Relaxed structures from a DFT study of interstitial H in amorphous In-Ga oxide (In:Ga = 1:5)

They can include metastable forms and reference structures, such as a clean host or a free molecule. Learned potentials proposed many of the starting structures, and made any amorphous part.

A periodic cell (Ga60HIn12O108, charge +1), relaxed in r2SCAN:
181
Lattice="13.0556 0 0 0 13.0556 0 0 0 13.0556" pbc="T T T"
In 7.857 7.746 0.034
O 1.513 11.34 0.008
O 9.259 11.782 0.238
O 11.611 5.07 0.302
Ga 11.309 7.048 0.268
O 11.364 9.261 0.267
O 9.522 6.49 0.417
Ga 0.346 4.699 0.629
In 1.964 7.717 0.671
O 0.276 2.783 0.846
Ga 4.692 9.127 0.942
O 5.872 3.332 1.04
O 2.045 5.554 1.017
Ga 4.271 2.363 1.073
O 4.031 0.61 1.191
Ga 5.545 5.149 1.218
O 4.05 10.842 1.228
O 9.15 3.695 1.306
O 7.102 6.059 1.345
O 8.552 9.276 1.268
O 6.563 12.423 1.397
H 2.185 2.991 1.625
O 12.528 11.184 1.693
O 10.189 0.687 1.774
Ga 8.741 5.433 1.763
Ga 1.422 11.021 1.804
O 3.602 8.049 1.974
Ga 12.172 9.3 2.026
O 2.982 3.259 2.117
O 11.581 7.462 2.12
O 1.057 9.157 2.099
Ga 4.832 12.299 2.064
In 8.502 12.22 2.229
O 0.025 0.653 2.363
O 6.109 8.461 2.546
Ga 11.569 12.612 2.608
Ga 0.026 2.507 2.714
O 0.398 4.44 2.737
O 4.531 5.577 2.686
Ga 2.637 5.151 2.769
In 9.362 2.326 2.896
Ga 7.777 9.148 2.939
O 10.238 11.374 3.15
Ga 4.786 7.365 3.209
O 1.994 11.842 3.303
O 9.36 5.831 3.445
O 8.152 0.792 3.612
O 11.386 2.762 3.59
Ga 10.541 7.272 3.601
O 7.581 10.857 3.553
O 1.533 6.722 3.704
O 7.645 3.697 3.788
O 9.341 8.659 3.892
O 4.763 11.894 3.871
Ga 0.91 0.172 4.039
O 12.105 9.326 3.95
O 1.372 2.006 4.081
O 4.707 2.193 4.197
Ga 0.204 5.587 4.178
In 1.113 8.665 4.377
Ga 10.457 10.084 4.468
O 12.176 12.787 4.505
O 2.817 4.536 4.554
Ga 3.017 2.672 4.657
Ga 6.193 11.04 4.722
Ga 6.133 3.124 4.783
Ga 8.591 4.872 4.849
O 11.726 6.479 4.802
O 4.175 7.219 4.949
Ga 3.2 11.542 4.879
O 2.818 9.691 5.053
Ga 11.64 3.409 5.282
O 5.963 9.359 5.257
Ga 7.969 0.54 5.388
O 9.855 3.767 5.64
O 0.102 4.37 5.626
O 1.949 12.759 5.612
O 5.505 4.661 5.657
Ga 3.829 5.574 5.795
Ga 4.34 8.869 5.827
O 7.347 2.204 6.049
O 6.885 12.249 5.96
O 10.509 11.009 6.064
Ga 11.226 12.715 6.061
O 9.655 0.69 6.162
O 8.005 5.817 6.256
O 0.392 8.216 6.392
O 10.263 8.443 6.398
Ga 11.798 7.413 6.471
O 4.21 11.548 6.544
O 2.646 2.686 6.587
O 11.586 2.34 6.78
Ga 9.687 2.411 6.923
Ga 1.351 4 6.967
O 2.338 5.51 7.071
Ga 6.377 5.451 7.172
O 5.077 1.303 7.308
Ga 1.33 12.351 7.268
Ga 5.65 12.603 7.333
O 12.643 12.946 7.284
O 4.667 6.309 7.514
Ga 10.312 10 7.641
In 9.045 7.052 7.725
O 4.447 9.01 7.667
O 11.131 6.327 7.78
Ga 6.878 2.131 7.877
O 1.861 10.751 7.939
Ga 3.411 1.69 7.96
Ga 12.697 1.644 8.07
O 6.163 3.831 8.193
In 0.798 8.988 8.342
Ga 3.716 10.635 8.273
O 7.259 0.379 8.397
O 6.999 6.812 8.368
O 1.908 0.629 8.5
O 8.802 2.604 8.486
O 0.63 3.19 8.481
Ga 3.133 6.21 8.628
O 11.827 9.449 8.576
O 10.095 11.764 8.61
Ga 5.591 7.94 8.686
O 9.081 9.016 8.653
O 5.051 11.82 8.891
O 2.331 7.798 9.004
O 11.568 1.172 9.377
O 9.276 5.704 9.417
Ga 8.575 12.6 9.36
O 4.06 2.26 9.624
Ga 5.018 3.867 9.647
Ga 11.2 5.83 9.588
O 0.139 5.786 9.688
O 3.478 4.849 9.842
O 6.392 9.211 9.81
Ga 11.295 12.404 9.959
Ga 8.188 9.517 10.135
In 10.076 2.421 10.215
Ga 0.21 3.902 10.248
O 11.393 4.036 10.223
O 4.565 7.332 10.161
O 3.6 10.172 10.19
Ga 1.31 0.385 10.339
Ga 5.812 10.915 10.277
O 7.696 11.322 10.311
Ga 11.599 9.049 10.396
O 0.081 12.096 10.352
Ga 7.959 5.205 10.534
O 0.427 8.844 10.567
O 9.645 0.326 10.727
Ga 3.049 8.427 10.705
O 6.414 4.085 10.822
O 11.31 7.27 10.926
O 0.599 1.966 11.022
Ga 0.414 6.982 11.095
O 11.04 10.696 11.102
O 2.897 0.04 11.203
Ga 4.002 1.482 11.327
O 7.258 6.635 11.392
O 8.861 3.865 11.597
O 2.255 6.914 11.577
Ga 5.496 7.008 11.685
O 8.927 8.99 11.69
O 5.757 1.279 11.811
O 0.913 4.485 11.863
O 5.493 11.586 11.935
In 2.935 4.895 11.973
In 3.389 11.22 12.175
O 10.829 2.28 12.359
In 7.092 2.835 12.419
O 3.561 2.887 12.442
In 12.632 11.182 12.415
O 3.225 9.06 12.543
O 11.829 0.041 12.623
Ga 12.644 1.703 12.569
O 4.699 5.731 12.738
Ga 6.6 12.91 12.686
Ga 9.927 0.446 12.818
O 5.882 8.457 12.775
O 8.099 1.059 12.864
Ga 10.272 3.96 12.866
O 0.074 7.128 12.953
Ga 9.695 10.062 12.98

A periodic cell (Ga60HIn12O108, charge +1), relaxed in HSE06:
181
Lattice="13.0556 0 0 0 13.0556 0 0 0 13.0556" pbc="T T T"
In 7.857 7.734 0.035
O 1.516 11.32 0.005
O 11.619 5.077 0.299
Ga 11.315 7.061 0.321
O 11.321 9.209 0.312
O 9.278 11.773 0.259
O 9.529 6.499 0.448
Ga 0.347 4.69 0.626
In 1.958 7.717 0.66
O 0.268 2.782 0.852
Ga 4.676 9.124 0.92
O 5.866 3.339 1.014
O 2.025 5.565 1.021
Ga 4.268 2.372 1.056
O 4.051 0.623 1.199
Ga 5.538 5.153 1.202
O 4.08 10.849 1.191
O 9.183 3.706 1.343
O 7.104 6.04 1.327
O 8.528 9.259 1.274
O 6.569 12.437 1.397
H 2.185 2.991 1.623
O 12.514 11.178 1.668
O 10.182 0.689 1.771
Ga 8.738 5.436 1.779
Ga 1.4 11.014 1.8
O 3.599 8.053 1.96
Ga 12.176 9.288 2.034
O 2.982 3.268 2.1
O 1.052 9.154 2.094
Ga 4.835 12.298 2.055
O 11.605 7.442 2.166
In 8.501 12.223 2.234
O 0.015 0.652 2.368
O 6.116 8.439 2.567
Ga 11.565 12.613 2.602
Ga 0.03 2.505 2.722
O 0.403 4.435 2.746
O 4.518 5.585 2.661
Ga 2.629 5.149 2.765
In 9.379 2.32 2.903
Ga 7.772 9.145 2.949
Ga 4.778 7.364 3.198
O 10.236 11.385 3.154
O 1.984 11.833 3.29
O 9.332 5.849 3.463
O 7.571 10.859 3.542
O 8.182 0.792 3.621
O 11.389 2.759 3.599
Ga 10.531 7.269 3.622
O 1.525 6.721 3.725
O 7.649 3.69 3.805
O 9.356 8.676 3.89
O 4.751 11.878 3.857
Ga 0.908 0.164 4.032
O 12.121 9.348 3.951
O 1.386 1.992 4.067
O 4.71 2.197 4.223
Ga 0.198 5.585 4.18
In 1.107 8.657 4.386
O 2.829 4.533 4.547
Ga 10.47 10.098 4.463
O 12.174 12.786 4.501
Ga 3.018 2.67 4.66
Ga 6.189 11.047 4.713
Ga 6.136 3.127 4.793
O 11.72 6.473 4.812
Ga 8.587 4.868 4.863
O 4.18 7.219 4.942
Ga 3.193 11.529 4.872
O 2.811 9.681 5.049
Ga 11.634 3.411 5.287
O 5.956 9.377 5.264
Ga 7.976 0.542 5.393
O 9.851 3.761 5.644
O 0.101 4.361 5.623
O 1.937 12.735 5.601
O 5.512 4.664 5.66
Ga 3.837 5.574 5.788
Ga 4.34 8.867 5.82
O 6.873 12.261 5.946
O 7.348 2.197 6.056
O 10.523 11.004 6.067
Ga 11.232 12.712 6.058
O 9.659 0.684 6.17
O 8.011 5.808 6.275
O 0.381 8.209 6.393
O 10.257 8.435 6.412
Ga 11.789 7.408 6.478
O 4.201 11.551 6.54
O 2.64 2.672 6.586
O 11.575 2.346 6.78
Ga 9.683 2.407 6.926
Ga 1.353 3.99 6.963
O 2.354 5.485 7.071
Ga 6.378 5.456 7.177
O 5.08 1.297 7.332
Ga 1.333 12.356 7.265
Ga 5.643 12.598 7.321
O 12.652 12.966 7.275
O 4.669 6.308 7.506
Ga 10.321 9.991 7.642
In 9.041 7.053 7.737
O 4.445 9.011 7.66
O 11.118 6.325 7.781
Ga 6.883 2.124 7.88
O 1.858 10.751 7.926
Ga 3.413 1.692 7.963
Ga 12.677 1.653 8.068
O 6.17 3.828 8.193
O 6.992 6.837 8.348
In 0.81 8.986 8.325
Ga 3.712 10.629 8.271
O 7.268 0.374 8.396
O 1.93 0.615 8.503
O 8.811 2.59 8.495
O 0.628 3.181 8.476
Ga 3.144 6.207 8.618
O 11.846 9.461 8.565
O 10.106 11.757 8.624
Ga 5.592 7.958 8.689
O 9.094 9.015 8.662
O 5.06 11.798 8.875
O 2.332 7.786 8.987
O 11.56 1.175 9.375
O 9.269 5.711 9.428
Ga 8.588 12.602 9.354
O 4.052 2.273 9.625
Ga 5.031 3.867 9.648
Ga 11.197 5.833 9.584
O 0.135 5.771 9.698
O 3.508 4.867 9.847
O 6.399 9.225 9.81
Ga 11.297 12.411 9.963
Ga 8.197 9.516 10.138
In 10.082 2.421 10.222
Ga 0.201 3.901 10.248
O 11.387 4.033 10.208
O 4.566 7.356 10.162
O 3.566 10.174 10.183
Ga 1.314 0.397 10.335
Ga 5.842 10.934 10.264
O 7.714 11.322 10.299
Ga 11.63 9.059 10.38
O 0.076 12.121 10.361
O 0.451 8.835 10.537
Ga 7.97 5.201 10.557
O 9.656 0.325 10.726
Ga 3.029 8.426 10.691
O 6.433 4.07 10.814
O 11.326 7.285 10.881
O 0.587 1.969 11.018
Ga 0.398 6.987 11.088
O 11.08 10.683 11.125
O 2.888 0.05 11.215
Ga 3.992 1.492 11.326
O 7.25 6.626 11.401
O 8.861 3.869 11.624
O 2.241 6.915 11.573
Ga 5.49 7.012 11.681
O 8.908 9.001 11.705
O 5.741 1.288 11.819
O 0.919 4.47 11.865
O 5.489 11.603 11.91
In 2.928 4.905 11.958
In 3.387 11.212 12.155
O 10.826 2.291 12.357
In 7.086 2.827 12.408
O 3.553 2.897 12.434
In 12.641 11.226 12.417
O 3.22 9.054 12.534
O 11.824 0.061 12.628
Ga 12.636 1.718 12.565
O 4.691 5.727 12.721
Ga 6.58 12.92 12.69
Ga 9.918 0.438 12.82
O 8.091 1.053 12.834
O 5.882 8.438 12.789
Ga 10.275 3.963 12.886
O 0.066 7.151 12.942
Ga 9.683 10.044 13.01

A periodic cell (Ga60HIn12O108, net moment 1 μB), relaxed in r2SCAN:
181
Lattice="13.0556 0 0 0 13.0556 0 0 0 13.0556" pbc="T T T"
In 7.81 7.748 0.148
O 9.243 11.784 0.238
O 11.613 5.096 0.281
Ga 11.316 7.069 0.325
O 11.345 9.242 0.299
O 9.53 6.56 0.521
Ga 0.353 4.658 0.607
In 1.973 7.664 0.749
O 0.137 2.777 0.79
Ga 4.524 9.203 0.784
O 5.738 3.266 1.02
O 2.078 5.517 0.985
O 7.131 5.801 1.04
O 4.045 0.605 1.067
Ga 4.037 2.395 1.136
Ga 5.488 5.084 1.196
O 3.936 10.896 1.209
O 8.536 9.305 1.343
O 9.244 3.703 1.38
O 6.522 12.396 1.395
O 10.192 0.689 1.745
O 12.543 11.188 1.656
Ga 8.72 5.421 1.784
Ga 1.473 11.044 1.764
O 3.727 8.101 2.001
Ga 12.226 9.311 2.027
Ga 4.779 12.332 2.044
O 1.106 9.18 2.054
O 11.631 7.473 2.178
In 8.477 12.197 2.215
O 0.09 0.611 2.329
O 2.983 3.164 2.388
Ga 0.196 2.471 2.644
Ga 11.585 12.636 2.561
O 0.486 4.426 2.694
Ga 2.641 5.003 2.728
O 4.522 5.56 2.666
O 6.529 7.908 2.73
In 9.402 2.3 2.918
Ga 7.838 9.096 3.057
O 10.245 11.409 3.125
Ga 4.891 7.315 3.217
O 2.004 11.84 3.293
O 11.478 2.643 3.541
H 11.425 4.567 3.453
O 9.265 5.925 3.464
O 7.552 10.837 3.544
O 8.162 0.779 3.607
Ga 10.538 7.283 3.623
O 1.46 6.763 3.656
O 7.62 3.72 3.766
O 4.735 11.917 3.847
O 12.198 9.433 3.944
Ga 0.898 0.15 4.048
O 9.447 8.726 3.956
O 1.327 1.983 4.149
Ga 0.151 5.605 4.122
O 4.771 2.097 4.302
Ga 3.054 2.697 4.394
In 1.109 8.658 4.416
Ga 10.55 10.163 4.449
O 12.155 12.793 4.481
O 2.795 4.562 4.578
Ga 6.163 11.074 4.702
Ga 6.139 3.135 4.788
Ga 8.566 4.881 4.843
O 11.729 6.571 4.842
O 4.159 7.211 4.935
Ga 3.188 11.539 4.879
O 5.892 9.374 5.145
O 2.799 9.697 5.084
Ga 11.668 3.396 5.213
Ga 7.965 0.541 5.384
O 9.843 3.695 5.492
O 0.092 4.396 5.59
O 1.917 12.716 5.609
O 5.519 4.685 5.652
Ga 3.822 5.572 5.788
Ga 4.319 8.849 5.812
O 6.873 12.254 5.952
O 7.382 2.217 6.056
O 10.557 11.011 6.081
Ga 11.233 12.735 6.057
O 9.65 0.681 6.157
O 8.046 5.757 6.316
O 0.373 8.247 6.434
O 2.683 2.698 6.538
Ga 11.786 7.433 6.528
O 10.23 8.441 6.491
O 4.217 11.573 6.538
O 11.557 2.373 6.746
Ga 9.656 2.429 6.868
Ga 1.385 3.976 6.875
O 2.318 5.524 7.055
Ga 6.377 5.464 7.178
O 5.105 1.325 7.348
Ga 1.325 12.382 7.281
Ga 5.649 12.622 7.336
O 12.642 12.994 7.276
O 4.658 6.316 7.526
O 4.464 9.033 7.649
Ga 10.302 10.009 7.672
O 11.117 6.304 7.799
In 9.041 7.063 7.774
Ga 3.415 1.751 7.928
Ga 6.882 2.142 7.882
O 1.862 10.779 7.947
Ga 12.655 1.696 8.052
O 6.171 3.849 8.203
O 6.987 6.86 8.339
Ga 3.716 10.649 8.261
O 7.274 0.378 8.386
O 0.619 3.22 8.433
In 0.798 9.023 8.363
O 1.932 0.653 8.483
O 8.799 2.634 8.454
Ga 3.098 6.214 8.602
O 11.833 9.478 8.589
O 10.085 11.773 8.619
Ga 5.571 7.957 8.703
O 9.115 9.021 8.752
O 5.052 11.822 8.891
O 2.335 7.816 8.988
O 11.522 1.197 9.351
Ga 8.564 12.595 9.371
O 9.259 5.725 9.469
O 4.037 2.312 9.619
Ga 5.017 3.904 9.645
Ga 11.19 5.846 9.61
O 0.131 5.819 9.695
O 3.473 4.886 9.833
O 6.379 9.238 9.817
Ga 11.284 12.431 9.965
In 10.038 2.454 10.198
Ga 0.205 3.925 10.21
O 11.384 4.047 10.207
O 4.559 7.374 10.191
Ga 8.172 9.505 10.206
O 3.559 10.184 10.183
Ga 1.295 0.426 10.294
Ga 5.821 10.944 10.284
O 7.694 11.329 10.345
O 0.072 12.128 10.323
Ga 11.59 9.064 10.398
Ga 7.95 5.257 10.614
O 0.427 8.861 10.579
O 9.614 0.348 10.725
Ga 3.012 8.434 10.697
O 6.385 4.152 10.85
O 11.31 7.29 10.935
O 0.558 1.993 10.972
Ga 0.394 6.998 11.125
O 11.036 10.704 11.105
O 2.879 0.099 11.161
Ga 3.986 1.537 11.329
O 7.265 6.749 11.374
O 2.238 6.935 11.588
O 5.76 1.297 11.713
O 8.829 3.9 11.654
Ga 5.497 7.026 11.705
O 0.894 4.501 11.837
O 8.879 8.995 11.775
In 2.916 4.916 11.947
O 5.446 11.598 11.939
In 3.33 11.296 12.102
O 10.774 2.283 12.314
O 3.472 2.906 12.449
In 12.611 11.194 12.416
Ga 12.588 1.703 12.503
In 7.027 2.866 12.451
O 3.13 9.097 12.536
O 11.782 0.045 12.569
O 4.664 5.76 12.729
Ga 6.521 12.961 12.704
Ga 9.876 0.454 12.8
O 5.85 8.481 12.835
O 8.049 1.08 12.894
Ga 10.28 3.956 12.892
O 0.077 7.151 12.984
O 1.49 11.42 13.027
Ga 9.671 10.047 13.053

A periodic cell (Ga60HIn12O108, net moment 1 μB), relaxed in HSE06:
181
Lattice="13.0556 0 0 0 13.0556 0 0 0 13.0556" pbc="T T T"
Ga 9.688 10.023 0.026
In 7.811 7.765 0.138
O 11.618 5.098 0.28
O 11.345 9.201 0.331
O 9.329 11.76 0.296
Ga 11.329 7.08 0.364
O 9.54 6.566 0.513
Ga 0.356 4.65 0.581
In 1.972 7.635 0.731
O 0.114 2.782 0.789
Ga 4.484 9.229 0.75
O 5.809 3.319 0.943
O 4.574 0.616 0.99
O 2.086 5.482 0.968
Ga 4.162 2.392 1.083
Ga 5.521 5.121 1.14
O 7.131 5.91 1.123
O 3.816 10.892 1.262
O 9.244 3.735 1.395
O 8.547 9.275 1.364
O 6.558 12.07 1.39
Ga 1.627 10.987 1.734
O 12.569 11.186 1.651
O 10.189 0.688 1.756
Ga 8.732 5.451 1.788
O 3.717 8.075 1.936
O 1.132 9.174 2.012
Ga 12.269 9.318 2.036
Ga 4.845 12.199 2.09
O 11.662 7.471 2.204
In 8.49 12.151 2.232
O 0.068 0.625 2.325
O 3.067 3.064 2.34
Ga 0.163 2.475 2.649
O 4.523 5.542 2.607
Ga 11.59 12.621 2.555
O 0.533 4.412 2.698
Ga 2.681 4.884 2.659
O 6.458 8.009 2.786
In 9.373 2.287 2.882
Ga 7.857 9.085 3.082
O 10.262 11.406 3.148
Ga 4.853 7.297 3.176
O 2.048 11.863 3.267
H 11.436 4.549 3.416
O 11.444 2.685 3.542
O 9.263 5.938 3.473
O 8.148 0.761 3.59
Ga 10.563 7.269 3.635
O 7.616 10.814 3.636
O 1.443 6.803 3.71
O 7.641 3.702 3.789
O 4.767 11.854 3.886
Ga 0.908 0.137 4.014
O 9.482 8.715 3.962
O 12.228 9.448 3.951
O 1.352 1.964 4.107
Ga 0.187 5.596 4.126
O 4.787 2.079 4.334
Ga 3.067 2.659 4.41
O 2.82 4.532 4.516
In 1.094 8.657 4.48
Ga 10.568 10.157 4.467
O 12.171 12.789 4.473
Ga 6.152 3.128 4.797
Ga 8.559 4.9 4.849
Ga 6.207 11.035 4.765
O 11.735 6.541 4.858
O 4.155 7.205 4.903
Ga 3.191 11.528 4.9
O 2.814 9.684 5.079
Ga 11.634 3.422 5.223
O 5.935 9.372 5.298
Ga 7.964 0.53 5.37
O 9.832 3.746 5.54
O 0.096 4.366 5.574
O 5.525 4.684 5.623
O 1.904 12.699 5.591
Ga 3.821 5.556 5.742
Ga 4.326 8.818 5.819
O 6.87 12.268 5.981
Ga 11.238 12.741 6.036
O 9.652 0.682 6.132
O 7.396 2.202 6.064
O 10.58 11.013 6.102
O 8.023 5.797 6.306
O 2.669 2.673 6.513
Ga 11.767 7.417 6.535
O 0.346 8.243 6.464
O 10.234 8.451 6.513
O 4.196 11.598 6.571
O 11.521 2.385 6.744
Ga 9.623 2.429 6.856
Ga 1.37 3.945 6.869
O 2.325 5.475 7.018
Ga 6.359 5.494 7.155
Ga 1.313 12.399 7.268
O 12.638 13.026 7.263
O 5.111 1.318 7.371
Ga 5.646 12.617 7.368
O 4.639 6.306 7.464
O 4.418 9.021 7.662
Ga 10.308 10.017 7.697
O 11.083 6.308 7.806
In 9.016 7.088 7.774
Ga 3.412 1.742 7.904
Ga 6.884 2.14 7.886
O 1.83 10.775 7.887
Ga 12.594 1.705 8.051
O 6.177 3.861 8.17
O 6.951 6.904 8.321
Ga 3.686 10.649 8.255
O 7.263 0.38 8.418
O 0.598 3.197 8.423
In 0.794 9.034 8.363
O 1.957 0.636 8.479
O 8.794 2.619 8.458
Ga 3.103 6.205 8.546
O 11.832 9.49 8.623
Ga 5.577 8.029 8.726
O 9.067 9.05 8.727
O 10.085 11.779 8.68
O 5.047 11.79 8.912
O 2.289 7.762 8.96
O 11.485 1.194 9.36
Ga 8.568 12.624 9.4
O 9.234 5.768 9.48
O 4.01 2.364 9.575
Ga 5.03 3.93 9.607
Ga 11.17 5.861 9.61
O 0.106 5.795 9.702
O 3.51 4.928 9.822
O 6.366 9.293 9.864
Ga 11.288 12.439 10.013
O 3.385 10.172 10.122
In 10.029 2.466 10.202
Ga 0.178 3.92 10.205
O 11.359 4.054 10.198
O 4.545 7.429 10.181
Ga 8.176 9.523 10.213
Ga 1.279 0.465 10.281
Ga 5.885 11.033 10.329
O 0.074 12.163 10.336
Ga 11.644 9.082 10.433
O 7.725 11.346 10.377
Ga 7.937 5.275 10.622
O 0.468 8.831 10.567
Ga 2.942 8.414 10.657
O 9.57 0.395 10.768
O 6.403 4.138 10.811
O 11.33 7.307 10.918
O 0.507 2.011 10.961
Ga 0.384 6.973 11.12
O 2.855 0.15 11.164
O 11.092 10.707 11.155
Ga 4.009 1.554 11.25
O 7.237 6.75 11.397
O 5.785 1.286 11.599
O 2.231 6.92 11.594
O 8.817 3.919 11.659
Ga 5.473 7.085 11.695
O 0.917 4.479 11.821
O 8.879 9.012 11.782
In 2.93 4.906 11.922
O 5.323 11.624 11.948
In 3.241 11.263 11.962
O 10.729 2.304 12.327
In 7.05 2.823 12.375
O 3.517 2.885 12.429
O 11.738 0.08 12.542
Ga 12.54 1.731 12.497
O 3.113 9.108 12.503
In 12.599 11.266 12.495
O 4.673 5.769 12.685
Ga 9.804 0.453 12.822
O 5.842 8.508 12.849
Ga 10.265 3.98 12.902
Ga 6.261 13.047 12.891
O 7.947 1.054 13.037
O 0.084 7.12 12.981
O 1.497 11.457 13.017

A periodic cell (Ga60HIn12O108, charge -1), relaxed in r2SCAN:
181
Lattice="13.0556 0 0 0 13.0556 0 0 0 13.0556" pbc="T T T"
Ga 9.649 10.028 0.083
In 7.814 7.705 0.22
O 9.185 11.766 0.226
O 11.641 5.05 0.299
O 11.318 9.22 0.296
Ga 11.306 7.007 0.386
O 9.524 6.483 0.544
Ga 0.375 4.565 0.627
In 1.954 7.652 0.746
O 0.112 2.686 0.772
Ga 4.532 9.184 0.795
O 5.73 3.235 1.03
O 2.079 5.52 0.97
O 3.986 0.586 1.065
Ga 4.023 2.377 1.126
O 7.126 5.753 1.055
Ga 5.474 5.048 1.242
O 3.981 10.89 1.179
O 8.557 9.249 1.423
O 6.511 12.44 1.388
O 9.312 3.669 1.479
O 12.518 11.151 1.588
O 10.253 0.658 1.684
Ga 1.405 11.038 1.732
Ga 8.698 5.369 1.846
O 3.717 8.099 2.012
O 1.09 9.158 2.025
Ga 12.221 9.283 2.009
Ga 4.77 12.335 2.032
O 11.588 7.464 2.218
In 8.461 12.238 2.206
O 0.173 0.518 2.273
O 3.015 3.163 2.392
Ga 11.626 12.601 2.502
Ga 0.245 2.392 2.633
O 0.568 4.348 2.649
O 4.483 5.551 2.68
Ga 2.555 4.985 2.751
O 6.521 7.899 2.765
In 9.629 2.248 2.982
Ga 7.819 9.102 3.122
O 10.226 11.429 3.079
Ga 4.873 7.292 3.221
O 2.022 11.776 3.259
O 9.216 5.987 3.5
O 7.526 10.867 3.531
O 8.21 0.843 3.57
O 11.635 2.384 3.604
O 1.359 6.701 3.64
O 7.394 3.932 3.706
Ga 10.508 7.314 3.692
O 4.725 11.91 3.83
H 11.512 4.804 3.853
O 12.216 9.495 3.915
Ga 0.927 0.09 4.014
O 9.434 8.774 4.031
O 1.387 1.908 4.119
Ga 13.026 5.571 4.06
O 4.774 2.074 4.34
Ga 3.063 2.68 4.391
Ga 10.571 10.218 4.409
O 12.198 12.667 4.423
In 1.06 8.592 4.453
O 2.816 4.541 4.591
Ga 6.148 11.095 4.709
Ga 6.084 3.197 4.773
Ga 8.488 4.88 4.811
O 11.767 6.829 4.924
Ga 3.182 11.491 4.852
O 4.162 7.203 4.957
O 9.716 3.498 5.148
Ga 11.648 3.526 5.06
O 2.79 9.657 5.071
O 5.905 9.387 5.161
Ga 7.974 0.581 5.341
O 0.137 4.413 5.596
O 1.926 12.666 5.583
O 5.486 4.706 5.736
Ga 3.807 5.567 5.798
Ga 4.321 8.852 5.81
O 6.888 12.296 5.923
O 7.383 2.249 6.028
Ga 11.252 12.753 5.981
O 9.68 0.703 6.102
O 10.569 11.034 6.058
O 8.132 5.61 6.409
O 2.691 2.702 6.543
O 0.397 8.336 6.504
O 4.258 11.569 6.497
Ga 11.78 7.577 6.617
O 10.124 8.487 6.607
Ga 9.604 2.481 6.759
O 11.462 2.65 6.75
Ga 1.392 3.99 6.858
O 2.368 5.522 7.088
O 12.661 0.109 7.161
Ga 6.406 5.473 7.214
O 5.123 1.357 7.345
Ga 1.319 12.455 7.264
Ga 5.662 12.654 7.314
O 4.695 6.372 7.623
O 4.44 9.052 7.648
Ga 10.296 10.072 7.681
O 11.146 6.362 7.837
In 9.079 7.042 7.841
Ga 3.435 1.776 7.932
Ga 6.895 2.171 7.865
Ga 12.529 1.829 7.989
O 1.88 10.853 7.95
O 6.185 3.872 8.245
Ga 3.727 10.689 8.231
O 7.035 6.946 8.268
O 7.274 0.396 8.365
O 8.795 2.651 8.391
O 0.635 3.223 8.433
In 0.832 9.118 8.435
O 2.02 0.63 8.482
O 11.879 9.559 8.493
Ga 3.099 6.235 8.637
O 10.056 11.793 8.584
Ga 5.555 7.948 8.681
O 5.063 11.849 8.867
O 2.331 7.84 9.042
O 9.432 8.977 9.081
O 11.483 1.199 9.304
Ga 8.544 12.603 9.356
O 9.262 5.651 9.482
O 4.047 2.329 9.628
Ga 11.213 5.816 9.621
Ga 5.026 3.914 9.681
O 0.148 5.813 9.748
O 6.432 9.251 9.732
O 3.492 4.913 9.872
Ga 11.271 12.439 9.969
Ga 1.302 0.407 10.244
In 10.02 2.461 10.169
Ga 0.227 3.91 10.224
O 11.403 4.016 10.184
O 4.601 7.397 10.23
Ga 11.356 9.035 10.232
O 3.614 10.193 10.181
O 0.077 12.107 10.217
Ga 8.181 9.517 10.281
Ga 5.8 10.923 10.253
O 7.682 11.337 10.338
O 0.288 8.94 10.592
O 9.589 0.359 10.697
Ga 7.983 5.228 10.678
Ga 3.065 8.434 10.726
O 0.545 1.95 10.941
O 6.402 4.14 10.886
O 11.281 7.274 10.884
O 10.981 10.703 11.03
Ga 0.332 7.089 11.122
O 2.871 0.092 11.163
Ga 3.977 1.533 11.329
O 7.295 6.739 11.392
O 2.195 6.964 11.595
O 5.75 1.276 11.72
O 8.842 3.871 11.713
Ga 5.528 6.993 11.738
O 0.917 4.423 11.863
O 8.813 9.003 11.874
O 5.47 11.574 11.922
In 2.905 4.94 11.97
In 3.35 11.306 12.119
O 10.779 2.242 12.299
In 12.629 11.046 12.274
O 3.479 2.909 12.443
O 11.776 13.008 12.441
Ga 12.584 1.622 12.469
In 7.017 2.835 12.475
O 3.152 9.095 12.538
Ga 6.549 12.929 12.672
Ga 9.885 0.413 12.766
O 4.674 5.74 12.752
O 8.06 1.055 12.866
O 5.867 8.453 12.864
Ga 10.3 3.897 12.952
O 0.035 7.181 12.983
O 1.472 11.364 12.98
